Relaxed crystal structures

LuAgTe2 (R-3m), relaxed in r2SCAN+rVV10:
{"group": "R-3m", "cell": {"a": 4.298, "c": 20.892}, "sites": [["Ag", "3a", 0, 0, 0], ["Lu", "3b", 0, 0, 0.5], ["Te", "6c", 0, 0, 0.2497]]}

LuAgTe2 (P-421m), relaxed in r2SCAN+rVV10:
{"group": "P-42_1m", "cell": {"a": 7.024, "c": 4.549}, "sites": [["Ag", "2a", 0, 0, 0], ["Lu", "2c", 0, 0.5, 0.8011], ["Te", "4e", 0.202, 0.702, 0.2901]]}

LuAuTe2 (P-421m), relaxed in r2SCAN+rVV10:
{"group": "P-42_1m", "cell": {"a": 6.723, "c": 4.8}, "sites": [["Au", "2a", 0, 0, 0], ["Lu", "2c", 0, 0.5, 0.8281], ["Te", "4e", 0.2003, 0.7003, 0.304]]}

LuAgTe2 (I41/amd), relaxed in r2SCAN+rVV10:
{"group": "I4_1/amd", "origin": 2, "cell": {"a": 6.008, "c": 12.366}, "sites": [["Ag", "4a", 0, 0.75, 0.125], ["Lu", "4b", 0, 0.25, 0.375], ["Te", "8e", 0, 0.25, 0.1316]]}

LuAgTe2 (Cc), relaxed in r2SCAN+rVV10:
{"group": "Cc", "cell": {"a": 8.421, "b": 8.563, "c": 7.439, "beta": 124.16}, "sites": [["Ag", "4a", 0, 0.1288, 0], ["Lu", "4a", 0.0743, 0.3722, 0.4744], ["Te", "4a", 0.2891, 0.3577, 0.9614], ["Te", "4a", 0.3015, 0.1021, 0.488]]}

LuAgTe2 (P2/m), relaxed in r2SCAN+rVV10:
{"group": "P2/m", "cell": {"a": 7.525, "b": 4.353, "c": 7.341, "beta": 89.79}, "sites": [["Lu", "1a", 0, 0, 0], ["Lu", "1e", 0.5, 0.5, 0], ["Te", "2m", 0.3263, 0, 0.2264], ["Te", "2n", 0.8416, 0.5, 0.2352], ["Ag", "2m", 0.3334, 0, 0.6027]]}

Lu2AgBiTe2 (P-3m1), relaxed in r2SCAN+rVV10:
{"group": "P-3m1", "cell": {"a": 4.325, "c": 10.51}, "sites": [["Ag", "1a", 0, 0, 0], ["Te", "2d", "1/3", "2/3", 0.165], ["Lu", "2d", "2/3", "1/3", 0.3274], ["Bi", "1b", 0, 0, 0.5]]}

LaLuAg2Te4 (Cmm2), relaxed in r2SCAN+rVV10:
{"group": "Cmm2", "cell": {"a": 10.204, "b": 10.222, "c": 4.657}, "sites": [["Lu", "2a", 0, 0, 0.75], ["La", "2b", 0, 0.5, 0.1616], ["Ag", "4c", 0.25, 0.25, -0.0349], ["Te", "4d", 0.1938, 0, 0.2353], ["Te", "4e", 0, 0.2862, 0.6725]]}
